Relaxed surfaces of CdHf2Os (P4/nmm)

Miller indices refer to the conventional cell with roughly a = 3.2 Å, c = 14.6 Å. A slab's termination, or an adsorbate's site, needn't be the most stable one. Unless it was free, the lattice is the bulk crystal's, which may come from another functional.

A (001) slab (2 Cd, 4 Hf and 2 Os atoms), relaxed in r2SCAN:
8
Lattice="3.2204 0 0 0 3.2204 0 0 0 27.9208" pbc="T T F"
Cd 2.415 2.415 7.616
Hf 0.805 0.805 9.686
Os 2.415 2.415 11.253
Hf 0.805 0.805 12.95
Hf 2.415 2.415 14.971
Os 0.805 0.805 16.668
Hf 2.415 2.415 18.235
Cd 0.805 0.805 20.305
